Relaxed structures from a DFT study of Si on In's site at the P core of the 30° Shockley partial in InP (F-43m)

They can include metastable forms and reference structures, such as a clean host or a free molecule. Learned potentials proposed many of the starting structures, and made any amorphous part.

The defect in the dipole's cell (In287P288Si, charge +1), relaxed in r2SCAN:
576
Lattice="22.3452 -20.4671 0.9988 21.172 20.4671 -0.9253 0 0 16.707" pbc="T T T"
P 13.008 9.788 -0.405
In 27.57 7.246 -0.259
P 27.561 9.821 -0.26
In 15.437 10.633 -0.275
In 29.97 10.669 -0.348
P 17.894 6.38 -0.227
P 25.162 6.392 -0.198
In 20.314 7.224 -0.192
P 20.29 9.781 -0.207
In 22.702 10.628 -0.204
P 15.471 13.194 -0.249
P 22.716 13.185 -0.163
In 17.896 14.045 -0.172
In 25.12 14.036 -0.2
In 25.227 3.83 -0.137
P 17.966 16.603 -0.076
P 25.127 16.59 -0.113
In 20.387 17.472 -0.055
In 15.846 0.42 0.035
In 22.944 0.419 0.023
P 13.506 -0.526 0.142
In 27.996 -2.983 0.235
In 13.542 -3.084 0.293
P 30.529 -7.231 0.392
P 32.976 -3.742 0.369
Si 11.167 -6.493 0.5
In 32.95 -6.322 0.484
P 11.202 -4.234 0.497
P 8.979 -7.201 0.603
In 6.335 -3.002 0.742
In 35.416 -2.925 0.85
P 6.404 -0.446 0.877
In 4.066 0.471 0.997
P 42.965 -0.438 1.102
In 40.568 0.427 1.169
P 4.413 3.003 1.246
P 35.621 -0.392 1.281
In 6.869 3.818 1.305
P 6.926 6.376 1.422
In 35.925 3.889 1.52
P 10.001 -0.712 1.634
P 35.967 6.445 1.561
In 9.361 7.203 1.618
P 11.892 2.902 1.719
P 33.521 3.129 1.689
In 31.144 7.275 1.7
P 31.126 9.83 1.735
In 11.797 10.673 1.665
In 14.302 3.82 1.846
P 14.245 6.376 1.764
P 28.761 6.388 1.824
P 16.658 9.785 1.823
In 26.325 10.628 1.833
In 28.825 3.823 1.885
P 21.53 6.379 1.902
In 16.67 7.227 1.851
In 23.942 7.225 1.89
P 23.918 9.784 1.878
In 19.078 10.634 1.88
P 19.101 13.193 1.919
P 26.364 13.185 1.85
In 21.515 14.046 1.933
P 31.263 -0.455 1.977
P 19.184 2.976 1.954
P 26.426 2.969 1.955
In 21.599 3.823 1.967
P 21.567 16.604 2.03
In 23.973 17.472 2.002
P 24.174 -0.443 2.108
In 12.249 0.395 2.146
In 19.347 0.429 2.133
In 26.576 0.413 2.07
P 16.942 -0.426 2.187
P 19.53 -17.48 2.3
In 21.936 -16.618 2.251
P 22.005 -14.059 2.338
In 24.421 -13.211 2.342
In 21.99 -6.392 2.341
P 21.924 -3.838 2.263
In 17.103 -2.974 2.297
In 24.341 -2.994 2.27
In 33.508 0.66 2.332
In 17.201 -13.195 2.399
P 24.443 -10.652 2.373
P 17.202 -10.638 2.431
In 19.612 -9.794 2.377
In 26.866 -9.81 2.418
P 26.853 -7.251 2.386
P 12.236 -7.191 2.399
P 19.573 -7.237 2.36
In 14.717 -6.39 2.402
P 14.699 -3.842 2.414
P 29.231 -3.841 2.356
In 31.652 -2.953 2.394
In 12.345 -9.796 2.514
In 29.277 -6.398 2.461
In 9.954 -3.16 2.491
P 31.729 -10.689 2.562
P 34.165 -7.219 2.601
In 7.594 -6.424 2.708
In 36.6 -6.397 2.828
P 7.548 -3.885 2.779
In 7.841 0.402 2.811
P 36.659 -3.837 2.92
In 39.105 -3.005 3.019
P 2.979 -0.438 3.102
P 39.37 -0.454 3.24
In 0.587 0.438 3.163
In 36.978 0.378 3.352
P 8.147 2.907 3.376
P 37.097 2.967 3.574
In 34.759 7.302 3.649
In 10.598 3.721 3.747
P 10.588 6.303 3.728
In 32.378 3.987 3.803
P 32.342 6.52 3.793
In 13.004 7.213 3.834
P 13.009 9.786 3.772
In 29.918 10.643 3.838
In 27.553 7.228 3.917
P 27.521 9.787 3.917
In 15.435 10.639 3.902
P 15.461 13.202 3.928
P 15.529 2.973 3.972
P 30.035 2.968 3.96
In 17.958 3.821 4.028
In 25.216 3.818 4.036
P 17.892 6.377 3.951
P 25.15 6.376 3.976
In 20.312 7.225 3.985
P 20.295 9.784 3.967
In 22.709 10.635 3.97
P 22.742 13.195 4.002
In 17.886 14.045 4.01
In 25.156 14.05 3.961
In 30.122 0.385 4.105
P 22.813 2.968 4.063
P 17.945 16.603 4.114
P 25.192 16.611 4.059
In 20.364 17.467 4.127
P 27.731 -0.454 4.196
P 20.578 -0.439 4.207
In 15.665 0.432 4.241
In 22.974 0.416 4.188
P 23.133 -17.472 4.338
In 25.553 -16.612 4.342
In 20.716 -2.991 4.345
In 18.317 -16.626 4.397
P 25.629 -14.056 4.435
In 20.795 -13.208 4.431
P 23.199 -7.244 4.437
In 18.341 -6.392 4.434
P 18.307 -3.839 4.378
P 25.561 -3.849 4.378
In 27.982 -2.997 4.419
P 13.224 -0.431 4.376
P 18.386 -14.061 4.477
In 28.056 -13.214 4.5
P 28.092 -10.652 4.518
P 20.808 -10.647 4.466
In 15.99 -9.793 4.519
In 23.225 -9.801 4.458
P 15.917 -7.24 4.489
In 25.623 -6.405 4.463
P 32.99 -3.73 4.543
In 13.482 -2.974 4.488
P 13.572 -10.603 4.589
In 30.52 -9.798 4.63
P 30.533 -7.225 4.569
In 11.093 -6.348 4.635
In 32.954 -6.314 4.66
P 11.067 -3.77 4.695
P 8.736 -7.269 4.797
In 6.426 -2.997 4.921
In 35.457 -2.967 5.021
P 6.741 -0.444 5.003
In 4.293 0.43 5.138
In 33.594 0.655 5.13
P 42.884 -0.44 5.293
In 40.492 0.432 5.374
P 4.45 2.981 5.412
P 35.841 -0.467 5.485
In 6.89 3.81 5.46
P 6.938 6.372 5.582
In 35.945 3.915 5.672
P 35.961 6.473 5.73
In 9.367 7.205 5.785
In 11.798 10.675 5.84
P 11.845 2.89 5.929
P 33.564 3.109 5.86
P 14.234 6.364 5.946
In 31.134 7.289 5.901
P 31.125 9.835 5.913
In 14.278 3.801 6.036
In 28.812 3.823 6.028
P 28.753 6.385 5.998
In 16.662 7.221 6.026
P 16.655 9.781 5.996
In 26.308 10.615 6.015
P 19.192 2.977 6.128
P 26.415 2.965 6.129
In 21.604 3.821 6.144
P 21.527 6.376 6.078
In 23.938 7.217 6.065
P 23.903 9.774 6.057
In 19.077 10.63 6.053
P 19.108 13.189 6.088
P 26.305 13.171 6.055
In 21.525 14.045 6.099
P 31.47 -0.382 6.179
P 21.577 16.603 6.192
In 23.983 17.478 6.159
P 24.144 -0.45 6.301
P 16.97 -0.432 6.284
In 19.367 0.428 6.269
In 26.536 0.41 6.271
In 21.922 -16.613 6.431
P 21.917 -3.841 6.448
P 19.511 -17.475 6.478
P 21.997 -14.054 6.516
In 24.413 -13.199 6.52
P 19.549 -7.232 6.532
In 21.972 -6.396 6.516
P 14.711 -3.852 6.539
P 29.258 -3.818 6.53
In 17.104 -2.981 6.457
In 24.334 -3 6.451
In 17.199 -13.181 6.573
P 17.186 -10.624 6.608
P 24.442 -10.641 6.55
In 19.6 -9.788 6.554
In 26.868 -9.8 6.597
P 26.86 -7.24 6.563
In 14.747 -6.405 6.604
In 29.288 -6.381 6.637
In 31.681 -2.908 6.569
In 12.105 0.411 6.569
P 31.732 -10.688 6.735
In 12.365 -9.819 6.7
P 12.347 -7.267 6.668
P 34.165 -7.218 6.777
In 7.526 -6.452 6.909
In 9.923 -3.101 6.926
In 36.6 -6.4 7.018
P 7.53 -3.908 7.002
P 36.648 -3.842 7.128
In 39.085 -2.987 7.208
P 3.009 -0.428 7.191
In 7.684 0.449 7.235
In 0.611 0.437 7.279
P 39.307 -0.433 7.463
In 36.915 0.469 7.605
P 8.095 2.965 7.581
P 9.936 -0.629 7.744
P 37.09 3.031 7.761
In 34.753 7.292 7.842
In 10.563 3.75 7.944
P 10.579 6.326 7.908
P 13.011 9.793 7.949
In 32.362 3.899 7.952
P 32.349 6.456 7.959
In 13.001 7.222 8.012
In 29.901 10.634 8.01
P 15.558 2.981 8.145
P 29.997 2.997 8.127
P 17.897 6.391 8.127
In 27.545 7.21 8.095
P 20.287 9.784 8.146
P 27.511 9.768 8.094
In 15.441 10.635 8.079
In 22.699 10.627 8.149
P 15.477 13.196 8.105
In 30.176 0.447 8.21
P 22.81 2.964 8.244
In 17.973 3.841 8.199
In 25.217 3.812 8.217
P 25.14 6.369 8.156
In 20.316 7.229 8.161
P 22.706 13.184 8.19
In 17.904 14.046 8.182
In 25.108 14.035 8.154
P 25.133 16.589 8.241
P 27.781 -0.44 8.343
P 17.968 16.604 8.276
In 20.39 17.47 8.299
P 20.534 -0.433 8.394
In 22.94 0.411 8.377
In 15.864 0.45 8.389
P 23.141 -17.474 8.502
In 25.562 -16.614 8.499
In 20.701 -2.984 8.524
P 13.526 -0.473 8.495
In 18.325 -16.61 8.583
P 25.633 -14.057 8.599
In 20.793 -13.2 8.611
P 20.805 -10.64 8.641
In 23.223 -9.797 8.636
P 23.194 -7.24 8.612
In 18.35 -6.387 8.63
In 25.621 -6.4 8.637
P 18.291 -3.831 8.56
P 25.571 -3.843 8.552
In 13.552 -3.024 8.649
In 27.994 -2.985 8.588
P 18.382 -14.047 8.655
In 28.063 -13.225 8.666
P 28.093 -10.66 8.69
In 15.976 -9.789 8.707
P 15.936 -7.232 8.704
P 30.53 -7.23 8.745
P 32.976 -3.741 8.722
P 13.562 -10.613 8.803
In 30.52 -9.803 8.805
In 11.175 -6.564 8.843
In 32.951 -6.321 8.837
P 11.233 -4.051 8.851
P 8.742 -7.29 8.97
In 6.345 -3.003 9.095
In 35.417 -2.923 9.202
P 6.397 -0.443 9.23
In 4.061 0.47 9.35
P 42.965 -0.438 9.456
In 40.569 0.428 9.521
P 35.621 -0.389 9.632
P 4.41 3.003 9.6
In 6.86 3.834 9.659
P 6.925 6.389 9.775
In 35.919 3.906 9.877
P 35.953 6.467 9.925
P 9.98 -0.638 9.989
P 33.52 3.131 10.042
In 9.363 7.207 9.973
In 11.799 10.675 10.019
P 11.896 2.925 10.074
P 14.248 6.387 10.119
In 31.14 7.278 10.052
P 31.128 9.826 10.078
In 14.306 3.832 10.2
In 28.824 3.817 10.24
P 28.759 6.38 10.177
In 16.674 7.233 10.206
In 23.936 7.22 10.245
P 16.66 9.79 10.179
P 23.904 9.777 10.235
In 19.081 10.636 10.236
In 26.309 10.621 10.187
P 26.312 13.178 10.229
P 31.264 -0.454 10.332
P 19.184 2.977 10.308
P 26.424 2.964 10.31
In 21.598 3.821 10.322
P 21.525 6.376 10.257
P 19.107 13.195 10.277
In 21.524 14.045 10.296
In 26.574 0.409 10.424
P 21.57 16.603 10.385
In 23.978 17.468 10.356
P 16.947 -0.424 10.538
P 24.172 -0.446 10.463
In 12.247 0.418 10.495
In 19.35 0.429 10.487
P 19.529 -17.478 10.649
In 21.936 -16.617 10.603
P 21.922 -3.84 10.617
In 24.339 -2.997 10.624
P 22.003 -14.058 10.687
In 24.421 -13.21 10.694
P 24.441 -10.651 10.723
In 19.599 -9.79 10.733
P 26.851 -7.251 10.736
P 19.554 -7.233 10.723
In 21.976 -6.394 10.697
P 29.231 -3.841 10.71
In 17.104 -2.974 10.652
In 31.652 -2.953 10.747
In 33.508 0.662 10.685
In 17.191 -13.184 10.755
P 17.185 -10.627 10.788
In 26.865 -9.811 10.77
In 14.74 -6.399 10.81
In 29.276 -6.399 10.813
P 14.71 -3.845 10.76
In 9.959 -3.102 10.827
P 31.731 -10.686 10.916
In 12.364 -9.812 10.928
P 12.343 -7.259 11.004
P 34.168 -7.217 10.954
In 7.532 -6.436 11.059
P 7.562 -3.888 11.13
In 36.603 -6.396 11.18
In 7.829 0.432 11.158
P 36.66 -3.836 11.272
In 39.107 -3.005 11.371
P 2.98 -0.44 11.459
In 0.589 0.437 11.517
P 39.372 -0.455 11.592
In 36.98 0.378 11.702
P 8.138 2.928 11.731
P 37.097 2.967 11.921
In 34.759 7.304 12.036
In 10.594 3.724 12.102
P 10.588 6.306 12.084
P 32.341 6.518 12.146
P 13.01 9.787 12.128
In 32.378 3.985 12.158
In 13.004 7.215 12.19
In 29.916 10.642 12.17
P 15.528 2.973 12.325
P 30.034 2.968 12.317
P 17.892 6.377 12.306
P 25.149 6.375 12.33
In 20.312 7.225 12.341
In 27.553 7.227 12.265
P 20.295 9.784 12.325
P 27.521 9.785 12.267
In 15.435 10.64 12.257
In 22.709 10.635 12.33
P 15.461 13.203 12.283
In 25.159 14.05 12.347
P 22.812 2.967 12.417
In 17.957 3.821 12.381
In 25.216 3.817 12.389
P 22.745 13.195 12.375
In 17.887 14.044 12.364
P 25.194 16.612 12.417
In 22.974 0.415 12.542
In 30.122 0.385 12.46
P 17.946 16.602 12.467
In 20.365 17.467 12.481
P 27.731 -0.454 12.551
P 20.578 -0.44 12.562
In 15.666 0.431 12.588
P 23.132 -17.473 12.69
In 18.318 -16.626 12.748
In 25.552 -16.611 12.695
P 18.31 -3.841 12.735
P 25.561 -3.849 12.732
In 20.717 -2.991 12.701
P 13.224 -0.434 12.719
P 18.386 -14.061 12.825
P 25.629 -14.055 12.788
In 20.796 -13.209 12.782
P 20.809 -10.648 12.814
In 23.226 -9.802 12.81
P 23.2 -7.244 12.787
In 18.343 -6.394 12.819
In 25.624 -6.405 12.815
In 13.481 -2.977 12.818
In 27.982 -2.997 12.773
In 28.056 -13.213 12.857
P 28.092 -10.651 12.871
In 15.988 -9.792 12.891
P 15.919 -7.24 12.909
P 30.533 -7.225 12.921
P 32.99 -3.73 12.896
P 13.571 -10.6 13.016
In 30.52 -9.797 12.984
In 32.954 -6.314 13.012
P 11.065 -3.768 13.042
P 8.733 -7.27 13.139
In 11.092 -6.347 13.076
In 6.429 -2.997 13.253
In 35.457 -2.968 13.373
P 6.746 -0.444 13.351
In 4.297 0.429 13.494
In 33.594 0.653 13.484
P 42.885 -0.441 13.647
In 40.494 0.43 13.726
P 35.842 -0.468 13.836
P 4.449 2.981 13.766
In 6.889 3.807 13.822
P 6.936 6.37 13.941
In 35.951 3.897 14.027
P 35.976 6.451 14.091
In 9.366 7.204 14.141
P 33.565 3.106 14.214
In 11.797 10.675 14.194
P 11.841 2.871 14.283
P 14.231 6.354 14.301
In 31.137 7.283 14.252
P 31.12 9.833 14.253
In 14.272 3.79 14.389
In 28.812 3.828 14.383
P 21.532 6.378 14.433
P 28.754 6.392 14.351
In 16.659 7.216 14.381
In 23.944 7.222 14.42
P 16.653 9.777 14.351
P 23.916 9.78 14.414
In 19.075 10.628 14.409
In 26.323 10.621 14.368
P 19.104 13.187 14.446
P 26.36 13.176 14.433
P 31.47 -0.383 14.534
P 19.19 2.975 14.482
P 26.416 2.969 14.483
In 21.604 3.822 14.498
In 21.519 14.045 14.46
P 21.576 16.604 14.548
In 23.981 17.481 14.512
P 16.965 -0.439 14.635
In 19.363 0.426 14.623
In 26.538 0.413 14.625
P 24.146 -0.447 14.655
P 19.513 -17.477 14.828
In 21.923 -16.615 14.783
P 21.921 -3.84 14.803
In 17.105 -2.986 14.81
In 24.337 -2.997 14.806
P 21.999 -14.056 14.866
In 17.209 -13.192 14.928
In 24.415 -13.2 14.873
P 24.445 -10.642 14.901
In 19.614 -9.794 14.91
P 19.573 -7.238 14.895
P 26.863 -7.239 14.915
In 21.99 -6.394 14.873
P 14.701 -3.856 14.882
P 29.259 -3.818 14.883
In 31.682 -2.909 14.923
In 12.105 0.386 14.915
P 17.203 -10.635 14.963
In 26.87 -9.8 14.951
In 14.716 -6.397 15.012
In 29.29 -6.381 14.99
P 31.731 -10.689 15.09
In 12.341 -9.794 15.115
P 34.163 -7.219 15.13
P 12.229 -7.192 15.28
In 7.588 -6.441 15.258
In 9.917 -3.158 15.261
In 36.598 -6.4 15.371
P 7.515 -3.907 15.354
P 36.647 -3.842 15.481
P 3.011 -0.427 15.547
In 39.085 -2.99 15.561
In 0.612 0.438 15.634
In 7.703 0.417 15.585
P 39.311 -0.437 15.816
P 8.104 2.939 15.934
In 36.918 0.457 15.959
P 9.952 -0.7 16.099
P 37.097 3.015 16.114
In 34.761 7.268 16.193
In 10.566 3.741 16.297
In 32.364 3.896 16.305
P 10.578 6.318 16.262
P 32.351 6.455 16.313
In 12.999 7.216 16.365
P 15.547 2.956 16.498
P 29.997 2.999 16.48
In 30.177 0.449 16.563
P 22.819 2.975 16.597
In 17.962 3.827 16.552
P 20.536 -0.429 16.747
P 27.783 -0.437 16.696
P 23.14 -17.473 16.856
In 18.33 -16.619 16.936
In 25.562 -16.614 16.853
P 18.292 -3.831 16.914
P 25.575 -3.841 16.906
In 20.705 -2.981 16.877
P 18.393 -14.057 17.008
P 25.633 -14.058 16.954
In 20.801 -13.206 16.964
In 28.063 -13.227 17.024
P 28.093 -10.662 17.046
P 20.818 -10.646 16.994
In 23.233 -9.798 16.99
P 23.209 -7.241 16.966
In 18.37 -6.385 16.98
In 25.631 -6.397 16.992
In 15.998 -9.805 17.058
P 15.957 -7.246 17.055
P 13.585 -10.635 17.155
In 30.519 -9.804 17.159
